Relaxed structures from a DFT study of these cases:
- Mo(CO)6 adsorbed on a full inhibitor layer of HCOOH (bound by HCOOH + OH* → CHO2* + H2O; 4.1 per nm²) on amorphous SiO2 with 4.1 OH per nm²
- the reaction [CHO2]* + Mo(CO)6 → [CHO2]Mo(CO)5* + CO at a full inhibitor layer of HCOOH (bound by HCOOH + OH* → CHO2* + H2O; 4.1 per nm²) on amorphous SiO2 with 4.1 OH per nm²
- the reaction Mo(CO)6 → Mo(CO)5* + CO at a full inhibitor layer of HCOOH (bound by HCOOH + OH* → CHO2* + H2O; 4.1 per nm²) on amorphous SiO2 with 4.1 OH per nm²
- Mo(CO)6 adsorbed on a full inhibitor layer of HCOOH (bound by HCOOH + OH* → CHO2* + H2O; 4.1 per nm²), less one molecule per cell, on amorphous SiO2 with 4.1 OH per nm²
- the reaction [CHO2]* + Mo(CO)6 → [CHO2]Mo(CO)5* + CO at a full inhibitor layer of HCOOH (bound by HCOOH + OH* → CHO2* + H2O; 4.1 per nm²), less one molecule per cell, on amorphous SiO2 with 4.1 OH per nm²
- the reaction Mo(CO)6 → Mo(CO)5* + CO at a full inhibitor layer of HCOOH (bound by HCOOH + OH* → CHO2* + H2O; 4.1 per nm²), less one molecule per cell, on amorphous SiO2 with 4.1 OH per nm²

They can include metastable forms and reference structures, such as a clean host or a free molecule. Learned potentials proposed many of the starting structures, and made any amorphous part.

A slab (C11H12MoO71Si29), relaxed in r2SCAN+rVV10 with the first 34 atoms held:
124
Lattice="12.0481 0 0 -0.1842 12.0409 0 0 0 30" pbc="T T F"
H 6.495 8.504 6
H 1.397 2.37 6.221
H 5.891 4.253 6.189
H 11.44 11.547 6.236
O 0.269 11.591 6.618
O 0.771 2.226 6.933
O 8.161 3.645 7.092
H 10.633 4.226 7.212
Si 6.606 3.958 7.436
Si 6.571 8.685 7.449
Si 0.771 0.764 7.654
O 7.192 10.182 7.744
H 2.94 4.14 7.884
Si 9.444 3.98 8.027
O 5.941 2.668 8.148
O 7.549 7.546 8.092
O 5.076 8.57 8.086
O 2.237 0.405 8.21
O 6.488 5.182 8.481
O 9.145 0.083 8.704
O 11.695 0.874 8.784
O 9.067 5.368 8.81
O 3.884 10.753 8.875
O 9.703 2.679 8.951
Si 7.654 6.183 8.968
Si 7.948 10.878 9.001
Si 3.326 0.06 9.346
Si 10.2 1.178 9.301
Si 4.285 9.267 9.312
O 8.806 9.659 9.647
O 2.968 8.441 9.835
O 6.863 11.426 10.101
O 5.329 9.28 10.562
O 2.308 11.819 10.685
Si 3.004 4.301 9.327
O 3.009 5.897 9.446
O 4.473 1.164 9.658
Si 5.353 2.52 9.661
O 4.371 3.748 9.986
O 1.792 3.607 10.151
O 7.326 6.422 10.533
Si 2.844 7.018 10.567
O 6.528 2.644 10.788
O 10.325 1.095 10.91
Si 9.209 9.483 11.214
O 1.4 6.768 11.27
O 10.693 10.006 11.5
O 11.739 3.261 11.577
O 4.132 7.023 11.567
Si 1.313 3.314 11.674
O 9.006 7.969 11.719
Si 7.107 11.48 11.705
O 9.04 3.183 11.755
Si 10.448 2.365 11.921
Si 4.962 8.391 11.911
Si 7.596 2.469 11.988
Si 7.671 7.081 11.958
Si 2.007 0.29 12.141
O 7.883 0.882 12.102
O 8.206 10.387 12.086
O 1.98 1.926 12.207
O 0.314 11.823 12.321
O 6.404 7.954 12.502
O 1.706 4.578 12.644
O 5.861 11.217 12.702
Si 1.194 6.128 12.755
Si 11.411 10.632 12.808
O 3.979 9.225 12.878
O 8.008 5.996 13.114
O 2.777 11.598 13.226
O 10.67 1.868 13.44
O 11.736 6.099 13.395
O 0.208 9.389 13.397
O 7.122 2.878 13.494
O 1.939 7.245 13.677
O 10.331 11.289 13.854
Si 3.357 10.273 13.953
Si 5.904 11.305 14.339
Si 1.154 8.502 14.37
Si 10.222 0.722 14.48
O 6.117 0.812 14.742
Si 8.34 6.262 14.675
Si 7.3 1.892 14.777
H 0.193 3.858 14.837
O 9.729 7.073 14.824
O 7.211 10.425 14.826
O 8.695 1.094 14.884
Si 11.263 6.589 14.888
O 2.283 9.513 14.899
O 4.561 10.682 14.938
O 5.555 5.744 15.059
O 1.031 0.668 15.167
C 5.905 6.86 15.337
O 7.185 7.265 15.311
O 8.546 4.813 15.43
O 0.139 7.807 15.428
O 2.387 5.157 15.637
H 5.237 7.674 15.646
H 5.039 3.091 15.821
O 10.977 0.82 15.94
C 11.905 4.116 15.851
O 11.375 5.353 15.955
C 0.266 0.76 16.09
C 7.587 10.382 16.133
O 7.039 2.724 16.18
H 8.411 9.672 16.27
C 5.858 3.209 16.541
C 2.958 4.948 16.62
O 11.969 3.384 16.791
C 8.756 4.834 16.792
O 7.079 11.041 16.99
H 0.549 0.791 17.145
H 9.111 3.862 17.145
O 8.566 5.802 17.459
O 5.719 3.748 17.616
O 5.002 7.583 18.301
Mo 3.778 4.64 18.426
C 4.599 6.511 18.36
O 2.345 1.791 18.514
C 2.889 2.799 18.481
C 2.123 5.413 19.146
O 1.145 5.872 19.542
C 4.443 4.4 20.376
O 4.73 4.3 21.475

A slab (C11H12MoO71Si29), relaxed in r2SCAN+rVV10 with the first 34 atoms held:
124
Lattice="12.0481 0 0 -0.1842 12.0409 0 0 0 27.5" pbc="T T F"
H 6.495 8.504 6
H 1.397 2.37 6.221
H 5.891 4.253 6.189
H 11.44 11.547 6.235
O 0.269 11.591 6.618
O 0.771 2.226 6.933
O 8.161 3.645 7.092
H 10.633 4.226 7.212
Si 6.606 3.958 7.436
Si 6.571 8.685 7.449
Si 0.771 0.764 7.654
O 7.192 10.182 7.743
H 2.94 4.14 7.884
Si 9.444 3.98 8.027
O 5.941 2.668 8.148
O 7.549 7.546 8.092
O 5.076 8.57 8.086
O 2.237 0.405 8.21
O 6.488 5.182 8.481
O 9.145 0.083 8.704
O 11.695 0.874 8.784
O 9.067 5.368 8.81
O 3.884 10.753 8.875
O 9.703 2.679 8.951
Si 7.654 6.183 8.968
Si 7.948 10.878 9
Si 3.326 0.06 9.347
Si 10.2 1.178 9.301
Si 4.285 9.267 9.312
O 8.806 9.659 9.647
O 2.968 8.441 9.835
O 6.863 11.426 10.101
O 5.329 9.28 10.562
O 2.308 11.819 10.685
Si 2.998 4.296 9.334
O 2.973 5.891 9.469
O 4.474 1.168 9.664
Si 5.359 2.525 9.668
O 4.377 3.756 9.982
O 1.801 3.58 10.166
O 7.307 6.436 10.525
Si 2.841 7.023 10.584
O 6.527 2.66 10.811
O 10.324 1.082 10.907
Si 9.219 9.471 11.208
O 1.414 6.793 11.326
O 10.722 9.953 11.466
O 11.742 3.24 11.586
O 4.142 7.024 11.566
Si 1.314 3.297 11.689
O 8.998 7.962 11.715
Si 7.117 11.474 11.704
O 9.057 3.165 11.798
Si 10.462 2.333 11.936
Si 4.958 8.397 11.91
Si 7.603 2.463 12.007
Si 7.649 7.095 11.951
Si 2.016 0.278 12.144
O 7.888 0.878 12.081
O 8.236 10.399 12.083
O 1.974 1.91 12.234
O 0.328 11.793 12.308
O 6.408 8.005 12.496
O 1.7 4.56 12.659
O 5.879 11.229 12.723
Si 1.187 6.104 12.786
Si 11.48 10.548 12.762
O 3.967 9.231 12.87
O 7.923 6.006 13.107
O 2.783 11.598 13.24
O 0.335 9.317 13.283
O 10.722 1.771 13.429
O 11.722 6.109 13.397
O 7.161 2.819 13.543
O 1.965 7.142 13.775
O 10.404 11.157 13.843
Si 3.351 10.263 13.961
O 4.159 3.351 14.324
Si 10.273 0.596 14.429
Si 1.186 8.457 14.37
Si 5.915 11.275 14.359
Si 8.282 6.274 14.667
O 9.679 7.088 14.739
O 8.729 0.901 14.785
Si 7.384 1.801 14.787
O 7.192 10.331 14.807
O 6.17 0.757 14.855
O 5.334 6.182 14.882
Si 11.208 6.621 14.869
O 2.301 9.477 14.911
O 4.561 10.666 14.946
O 1.011 0.096 15.321
C 5.875 7.171 15.3
O 7.198 7.351 15.335
C 3.985 3.602 15.423
O 0.078 7.859 15.389
O 8.498 4.941 15.506
H 5.345 8.042 15.712
H 7.806 4.349 15.831
O 10.978 0.69 15.926
O 11.38 5.324 15.885
H 8.573 9.546 16.044
C 7.76 10.281 16.029
C 0.189 0.299 16.172
O 7.341 2.686 16.176
O 2.603 6.902 16.803
C 2.945 5.833 17.014
O 7.42 10.958 16.958
C 10.868 5.418 17.14
H 0.363 0.188 17.248
O 0.696 2.817 17.22
C 1.776 3.201 17.265
H 7.927 1.121 17.41
C 7.741 2.203 17.41
Mo 3.652 3.955 17.431
H 10.902 4.448 17.646
O 10.448 6.434 17.61
C 5.464 4.911 17.681
C 4.456 2.099 17.804
O 6.397 5.55 17.831
O 4.919 1.072 17.99
O 7.839 2.932 18.341
C 3.299 4.211 19.436
O 3.095 4.334 20.551

A slab (C11H12MoO71Si29), relaxed in r2SCAN+rVV10 with the first 34 atoms held:
124
Lattice="12.0481 0 0 -0.1842 12.0409 0 0 0 27.5" pbc="T T F"
H 6.495 8.504 6
H 1.397 2.37 6.221
H 5.891 4.253 6.189
H 11.44 11.547 6.235
O 0.269 11.591 6.618
O 0.771 2.226 6.933
O 8.161 3.645 7.092
H 10.633 4.226 7.212
Si 6.606 3.958 7.436
Si 6.571 8.685 7.449
Si 0.771 0.764 7.654
O 7.192 10.182 7.743
H 2.94 4.14 7.884
Si 9.444 3.98 8.027
O 5.941 2.668 8.148
O 7.549 7.546 8.092
O 5.076 8.57 8.086
O 2.237 0.405 8.21
O 6.488 5.182 8.481
O 9.145 0.083 8.704
O 11.695 0.874 8.784
O 9.067 5.368 8.81
O 3.884 10.753 8.875
O 9.703 2.679 8.951
Si 7.654 6.183 8.968
Si 7.948 10.878 9
Si 3.326 0.06 9.347
Si 10.2 1.178 9.301
Si 4.285 9.267 9.312
O 8.806 9.659 9.647
O 2.968 8.441 9.835
O 6.863 11.426 10.101
O 5.329 9.28 10.562
O 2.308 11.819 10.685
Si 2.987 4.287 9.334
O 2.937 5.881 9.483
O 4.472 1.169 9.662
Si 5.353 2.527 9.667
O 4.373 3.761 9.979
O 1.796 3.545 10.149
O 7.309 6.436 10.525
Si 2.828 7.026 10.587
O 6.516 2.654 10.816
O 10.321 1.089 10.905
Si 9.214 9.477 11.212
O 1.403 6.829 11.34
O 10.707 9.972 11.495
O 11.738 3.253 11.582
O 4.138 7.018 11.559
Si 1.312 3.294 11.683
O 8.999 7.966 11.716
Si 7.111 11.476 11.704
O 9.042 3.175 11.783
Si 10.452 2.351 11.92
Si 4.958 8.389 11.906
Si 7.596 2.46 12.008
Si 7.656 7.09 11.952
Si 2.015 0.277 12.146
O 7.89 0.875 12.087
O 8.22 10.393 12.086
O 1.97 1.907 12.234
O 0.328 11.79 12.318
O 6.402 7.982 12.502
O 1.726 4.576 12.61
O 5.868 11.234 12.718
Si 1.19 6.102 12.786
Si 11.469 10.563 12.793
O 3.968 9.217 12.873
O 7.956 5.997 13.098
O 2.788 11.587 13.232
O 0.303 9.318 13.317
O 10.688 1.793 13.412
O 11.72 6.092 13.397
O 7.152 2.808 13.546
O 1.952 7.14 13.788
O 10.408 11.187 13.885
Si 3.349 10.255 13.958
Si 10.279 0.638 14.443
Si 1.175 8.456 14.385
Si 5.913 11.261 14.353
Si 8.31 6.225 14.664
O 8.736 0.921 14.831
Si 7.375 1.8 14.797
O 9.692 7.066 14.778
O 7.197 10.316 14.782
O 6.181 0.734 14.871
Si 11.227 6.599 14.874
O 2.295 9.478 14.912
O 4.561 10.651 14.945
O 3.908 3.061 15.005
O 5.414 5.936 14.974
O 1.045 0.189 15.26
O 0.417 3.619 15.261
C 5.88 6.987 15.321
O 7.19 7.263 15.337
O 0.077 7.844 15.412
O 8.554 4.869 15.459
H 5.29 7.844 15.679
H 7.86 4.302 15.826
O 11.042 0.87 15.898
C 11.61 4.105 15.945
O 11.33 5.417 16.001
H 8.583 9.534 16.009
C 7.743 10.238 16.009
C 0.304 0.633 16.092
C 3.833 3.453 16.072
O 7.299 2.691 16.184
H 10.972 3.546 16.64
O 2.633 6.917 16.86
O 7.362 10.861 16.961
H 0.593 0.884 17.118
C 2.992 5.918 17.283
H 7.554 1.056 17.44
C 7.566 2.155 17.431
C 5.578 5.019 17.927
O 6.563 5.595 17.915
Mo 3.716 4.148 18.021
C 1.834 3.406 18.265
O 7.758 2.859 18.366
O 0.778 3.01 18.47
C 4.496 2.358 18.667
O 4.911 1.347 18.996
C 3.593 4.839 19.947
O 3.523 5.224 21.019

A slab (C11H12MoO71Si29), relaxed in r2SCAN+rVV10 with the first 34 atoms held:
124
Lattice="12.0481 0 0 -0.1842 12.0409 0 0 0 27.5" pbc="T T F"
H 6.495 8.504 6
H 1.397 2.37 6.221
H 5.891 4.253 6.189
H 11.44 11.547 6.235
O 0.269 11.591 6.618
O 0.771 2.226 6.933
O 8.161 3.645 7.092
H 10.633 4.226 7.212
Si 6.606 3.958 7.436
Si 6.571 8.685 7.449
Si 0.771 0.764 7.654
O 7.192 10.182 7.743
H 2.94 4.14 7.884
Si 9.444 3.98 8.027
O 5.941 2.668 8.148
O 7.549 7.546 8.092
O 5.076 8.57 8.086
O 2.237 0.405 8.21
O 6.488 5.182 8.481
O 9.145 0.083 8.704
O 11.695 0.874 8.784
O 9.067 5.368 8.81
O 3.884 10.753 8.875
O 9.703 2.679 8.951
Si 7.654 6.183 8.968
Si 7.948 10.878 9
Si 3.326 0.06 9.347
Si 10.2 1.178 9.301
Si 4.285 9.267 9.312
O 8.806 9.659 9.647
O 2.968 8.441 9.835
O 6.863 11.426 10.101
O 5.329 9.28 10.562
O 2.308 11.819 10.685
Si 3.002 4.293 9.332
O 2.964 5.886 9.483
O 4.473 1.17 9.666
Si 5.361 2.526 9.67
O 4.382 3.76 9.982
O 1.807 3.557 10.148
O 7.329 6.423 10.538
Si 2.833 7.027 10.589
O 6.528 2.664 10.815
O 10.326 1.072 10.901
Si 9.207 9.474 11.215
O 1.392 6.811 11.315
O 10.707 9.96 11.485
O 11.747 3.238 11.564
O 4.125 7.032 11.58
Si 1.315 3.287 11.67
O 8.998 7.966 11.736
Si 7.111 11.489 11.703
O 9.073 3.173 11.759
Si 10.468 2.333 11.916
Si 4.95 8.404 11.916
Si 7.623 2.475 11.996
Si 7.644 7.098 11.967
Si 2.008 0.271 12.142
O 7.897 0.888 12.077
O 8.217 10.401 12.086
O 1.978 1.905 12.229
O 0.322 11.785 12.316
O 6.409 8.027 12.476
O 1.701 4.565 12.623
O 5.853 11.279 12.705
Si 1.157 6.097 12.759
Si 11.475 10.541 12.781
O 3.961 9.256 12.861
O 7.884 6.055 13.176
O 0.318 9.3 13.298
O 2.752 11.595 13.259
O 10.737 1.742 13.388
O 11.681 6.076 13.363
O 7.235 2.851 13.54
O 4.756 4.345 13.754
O 1.926 7.109 13.776
O 10.418 11.148 13.882
Si 3.334 10.256 13.97
Si 5.882 11.356 14.338
Si 10.297 0.606 14.423
Si 1.162 8.428 14.379
O 6.173 0.842 14.82
O 8.75 0.875 14.78
Si 7.443 1.827 14.779
C 4.402 4.219 14.828
Si 8.1 6.396 14.753
O 7.195 10.468 14.789
Si 11.192 6.531 14.858
O 9.64 6.887 14.913
O 2.296 9.439 14.91
O 4.543 10.721 14.936
O 1.039 2.892 15.012
O 5.146 7.073 15.008
O 9.998 3.878 15.181
O 7.282 7.75 15.272
O 0.03 7.799 15.369
O 0.798 11.913 15.435
C 5.964 7.804 15.497
C 1.934 3.279 15.62
H 7.814 4.38 15.842
O 7.581 5.316 15.787
O 11.033 0.807 15.901
C 10.812 4.196 16.011
O 11.515 5.332 15.975
H 8.703 9.871 15.973
C 7.777 10.457 15.999
C 0.223 0.389 16.205
O 7.487 2.701 16.169
H 5.715 8.624 16.185
Mo 3.512 3.955 16.687
C 2.856 5.899 16.69
O 2.513 6.98 16.817
H 11.062 3.595 16.892
C 4.208 2.043 16.993
O 7.338 11.012 16.968
H 0.449 0.588 17.262
O 4.571 1.002 17.289
C 8.041 2.265 17.353
H 7.915 1.186 17.514
C 5.146 4.67 17.75
O 8.567 3.028 18.096
C 2.41 3.702 18.383
O 6.003 5.082 18.375
O 1.732 3.546 19.291

A slab (C5H12O65Si29), relaxed in r2SCAN+rVV10 with the first 34 atoms held:
111
Lattice="12.0481 0 0 -0.1842 12.0409 0 0 0 25" pbc="T T F"
H 6.495 8.504 6
H 1.397 2.37 6.221
H 5.891 4.253 6.189
H 11.44 11.547 6.235
O 0.269 11.591 6.618
O 0.771 2.226 6.933
O 8.161 3.645 7.092
H 10.633 4.226 7.212
Si 6.606 3.958 7.436
Si 6.571 8.685 7.449
Si 0.771 0.764 7.654
O 7.192 10.182 7.744
H 2.94 4.14 7.884
Si 9.444 3.98 8.027
O 5.941 2.668 8.148
O 7.549 7.546 8.092
O 5.076 8.57 8.086
O 2.237 0.405 8.21
O 6.488 5.182 8.481
O 9.145 0.083 8.704
O 11.695 0.874 8.784
O 9.067 5.368 8.81
O 3.884 10.753 8.875
O 9.703 2.679 8.951
Si 7.654 6.183 8.968
Si 7.948 10.878 9.001
Si 3.326 0.06 9.347
Si 10.2 1.178 9.301
Si 4.285 9.267 9.312
O 8.806 9.659 9.647
O 2.968 8.441 9.835
O 6.863 11.426 10.101
O 5.329 9.28 10.562
O 2.308 11.819 10.685
Si 3.009 4.298 9.33
O 2.986 5.892 9.467
O 4.472 1.17 9.665
Si 5.362 2.524 9.667
O 4.385 3.759 9.983
O 1.814 3.577 10.159
O 7.337 6.412 10.542
Si 2.843 7.024 10.582
O 6.531 2.661 10.809
O 10.325 1.076 10.9
Si 9.201 9.47 11.216
O 1.405 6.786 11.304
O 11.739 3.251 11.544
O 10.699 9.962 11.488
O 4.133 7.029 11.576
Si 1.307 3.293 11.673
O 9.004 7.96 11.732
Si 7.111 11.49 11.705
O 9.069 3.173 11.78
Si 10.469 2.339 11.911
Si 4.959 8.399 11.915
Si 7.617 2.47 11.995
Si 7.655 7.088 11.972
Si 2.005 0.27 12.141
O 7.908 0.887 12.066
O 8.207 10.393 12.088
O 1.955 1.904 12.23
O 0.324 11.771 12.305
O 6.42 8.022 12.467
O 1.679 4.554 12.652
O 5.858 11.303 12.721
Si 1.163 6.099 12.761
Si 11.469 10.542 12.782
O 3.976 9.252 12.866
O 7.905 6.055 13.19
O 2.762 11.592 13.245
O 0.299 9.298 13.31
O 10.773 1.744 13.378
O 11.684 6.109 13.355
O 7.186 2.84 13.53
O 1.939 7.128 13.756
O 10.423 11.158 13.889
Si 3.345 10.26 13.964
Si 10.299 0.621 14.413
Si 1.17 8.433 14.374
Si 5.888 11.362 14.356
O 8.75 0.894 14.748
Si 7.433 1.837 14.781
Si 8.126 6.41 14.767
O 7.2 10.468 14.796
O 6.178 0.837 14.875
Si 11.206 6.549 14.858
O 9.662 6.931 14.913
O 5.169 7.01 14.928
O 2.294 9.455 14.905
O 4.545 10.723 14.941
O 10.053 3.86 15.106
O 1.031 0.111 15.318
O 7.276 7.747 15.269
O 0.069 7.793 15.391
C 5.945 7.756 15.453
O 7.675 5.339 15.839
O 11.028 0.838 15.896
C 10.874 4.167 15.935
H 7.817 4.384 15.857
O 11.538 5.323 15.942
H 8.707 9.853 15.972
C 7.786 10.447 16.003
C 0.261 0.52 16.142
H 5.655 8.56 16.144
O 7.526 2.725 16.157
H 11.168 3.53 16.777
O 7.359 11.007 16.975
H 0.51 0.688 17.198
C 8.102 2.288 17.329
H 7.956 1.213 17.502
O 8.671 3.041 18.05

A slab (C5H12O65Si29), relaxed in r2SCAN+rVV10 with the first 34 atoms held:
111
Lattice="12.0481 0 0 -0.1842 12.0409 0 0 0 25" pbc="T T F"
H 6.495 8.504 6
H 1.397 2.37 6.221
H 5.891 4.253 6.189
H 11.44 11.547 6.235
O 0.269 11.591 6.618
O 0.771 2.226 6.933
O 8.161 3.645 7.092
H 10.633 4.226 7.212
Si 6.606 3.958 7.436
Si 6.571 8.685 7.449
Si 0.771 0.764 7.654
O 7.192 10.182 7.744
H 2.94 4.14 7.884
Si 9.444 3.98 8.027
O 5.941 2.668 8.148
O 7.549 7.546 8.092
O 5.076 8.57 8.086
O 2.237 0.405 8.21
O 6.488 5.182 8.481
O 9.145 0.083 8.704
O 11.695 0.874 8.784
O 9.067 5.368 8.81
O 3.884 10.753 8.875
O 9.703 2.679 8.951
Si 7.654 6.183 8.968
Si 7.948 10.878 9.001
Si 3.326 0.06 9.347
Si 10.2 1.178 9.301
Si 4.285 9.267 9.312
O 8.806 9.659 9.647
O 2.968 8.441 9.835
O 6.863 11.426 10.101
O 5.329 9.28 10.562
O 2.308 11.819 10.685
Si 2.996 4.299 9.332
O 2.981 5.895 9.468
O 4.474 1.166 9.661
Si 5.356 2.523 9.665
O 4.37 3.751 9.983
O 1.789 3.602 10.164
O 7.317 6.441 10.527
Si 2.844 7.025 10.583
O 6.525 2.655 10.801
O 10.33 1.088 10.906
Si 9.213 9.477 11.21
O 1.412 6.8 11.319
O 10.706 9.987 11.465
O 11.737 3.253 11.594
O 4.139 7.026 11.571
Si 1.309 3.31 11.687
O 9.007 7.967 11.721
Si 7.116 11.477 11.705
O 9.049 3.174 11.782
Si 10.452 2.344 11.928
Si 4.966 8.395 11.914
Si 7.601 2.458 11.995
Si 7.665 7.088 11.96
Si 2.013 0.293 12.14
O 7.905 0.876 12.06
O 8.217 10.386 12.088
O 1.985 1.926 12.219
O 0.319 11.824 12.297
O 6.407 7.973 12.511
O 1.691 4.574 12.663
O 5.881 11.244 12.731
Si 1.18 6.12 12.78
Si 11.464 10.588 12.758
O 3.974 9.232 12.872
O 7.979 5.989 13.094
O 2.777 11.6 13.229
O 0.323 9.352 13.265
O 10.695 1.799 13.429
O 11.709 6.125 13.388
O 7.136 2.805 13.517
O 1.943 7.168 13.772
O 10.402 11.193 13.852
Si 3.352 10.272 13.953
Si 10.255 0.629 14.446
Si 1.166 8.494 14.352
Si 5.908 11.282 14.368
Si 8.36 6.122 14.664
O 8.704 0.924 14.785
Si 7.354 1.817 14.787
O 9.691 7.04 14.819
O 7.182 10.337 14.834
O 6.15 0.763 14.868
H 11.226 3.764 14.891
Si 11.241 6.628 14.883
O 2.286 9.504 14.902
O 4.552 10.672 14.945
O 1.035 0.526 15.207
O 5.606 5.437 15.151
O 8.743 4.726 15.335
O 7.186 7.007 15.45
O 0.062 7.908 15.381
C 5.928 6.53 15.523
H 8.085 4.168 15.788
O 10.971 0.784 15.923
C 11.604 4.125 15.859
O 11.571 5.467 15.991
H 5.251 7.272 15.966
C 0.254 0.716 16.101
O 7.282 2.743 16.141
C 7.631 10.286 16.106
H 8.436 9.547 16.198
O -0.029 3.416 16.724
O 7.206 10.964 16.998
H 0.518 0.838 17.154
C 6.825 2.4 17.398
H 6.514 1.35 17.463
O 6.803 3.201 18.269

A slab (C11H12MoO71Si29), relaxed in r2SCAN+rVV10 with the first 34 atoms held:
124
Lattice="12.0481 0 0 -0.1842 12.0409 0 0 0 27.5" pbc="T T F"
H 6.495 8.504 6
H 1.397 2.37 6.221
H 5.891 4.253 6.189
H 11.44 11.547 6.235
O 0.269 11.591 6.618
O 0.771 2.226 6.933
O 8.161 3.645 7.092
H 10.633 4.226 7.212
Si 6.606 3.958 7.436
Si 6.571 8.685 7.449
Si 0.771 0.764 7.654
O 7.192 10.182 7.743
H 2.94 4.14 7.884
Si 9.444 3.98 8.027
O 5.941 2.668 8.148
O 7.549 7.546 8.092
O 5.076 8.57 8.086
O 2.237 0.405 8.21
O 6.488 5.182 8.481
O 9.145 0.083 8.704
O 11.695 0.874 8.784
O 9.067 5.368 8.81
O 3.884 10.753 8.875
O 9.703 2.679 8.951
Si 7.654 6.183 8.968
Si 7.948 10.878 9
Si 3.326 0.06 9.347
Si 10.2 1.178 9.301
Si 4.285 9.267 9.312
O 8.806 9.659 9.647
O 2.968 8.441 9.835
O 6.863 11.426 10.101
O 5.329 9.28 10.562
O 2.308 11.819 10.685
Si 3.014 4.294 9.325
O 3.033 5.892 9.432
O 4.475 1.161 9.658
Si 5.358 2.515 9.659
O 4.377 3.742 9.991
O 1.8 3.601 10.15
O 7.335 6.401 10.547
Si 2.858 7.013 10.548
O 6.542 2.639 10.772
O 10.327 1.085 10.909
O 1.399 6.773 11.218
Si 9.192 9.468 11.22
O 10.678 9.981 11.512
O 11.74 3.25 11.566
O 4.13 7.02 11.563
O 9.056 3.181 11.744
Si 1.309 3.305 11.668
O 8.991 7.955 11.731
Si 7.101 11.483 11.706
Si 10.455 2.351 11.923
Si 4.955 8.391 11.909
Si 7.611 2.47 11.969
Si 7.655 7.067 11.981
Si 1.988 0.276 12.139
O 7.892 0.882 12.095
O 8.18 10.371 12.087
O 1.963 1.916 12.217
O 0.296 11.805 12.311
O 6.396 7.967 12.495
O 1.686 4.586 12.628
Si 1.164 6.138 12.691
O 5.84 11.258 12.697
Si 11.394 10.618 12.818
O 3.974 9.227 12.876
O 7.941 6.027 13.198
O 2.746 11.58 13.23
O 11.685 6.159 13.263
O 10.678 1.854 13.442
O 0.192 9.379 13.421
O 7.138 2.905 13.464
O 1.923 7.205 13.658
O 10.29 11.278 13.835
Si 3.335 10.258 13.956
Si 5.865 11.359 14.331
Si 1.141 8.466 14.367
Si 10.188 0.708 14.469
O 6.072 0.867 14.744
O 8.66 1.102 14.846
Si 7.276 1.928 14.756
Si 8.258 6.382 14.755
Si 11.23 6.547 14.792
O 9.717 7.071 14.811
O 7.196 10.531 14.837
H 0.929 4.22 14.946
O 2.286 9.46 14.897
O 4.536 10.705 14.931
O 5.486 6.149 15.082
O 0.936 0.24 15.255
O 7.216 7.556 15.313
C 5.914 7.226 15.4
O 0.134 7.719 15.402
C 0.138 4.151 15.704
O 11.321 5.192 15.703
O 8.345 5.155 15.809
H 5.314 8.054 15.798
O 10.915 0.778 15.944
H 7.65 4.467 15.879
C 0.174 0.538 16.137
O 7.012 2.887 16.064
C 7.566 10.569 16.142
H 8.477 9.987 16.306
O 0.019 3.246 16.468
C 2.595 5.998 16.63
C 6.035 2.673 17.033
O 6.962 11.173 16.981
O 3.034 6.94 17.063
H 0.44 0.637 17.193
H 5.79 1.611 17.15
O 5.581 3.581 17.639
O 9.71 8.725 17.76
C 9.329 7.646 17.882
Mo 8.799 5.728 18.247
C 6.822 6.255 18.333
C 10.803 5.387 18.453
O 5.757 6.644 18.491
O 11.914 5.306 18.716
C 8.468 3.763 18.752
O 8.346 2.677 19.088
C 8.856 6.166 20.139
O 8.876 6.427 21.259
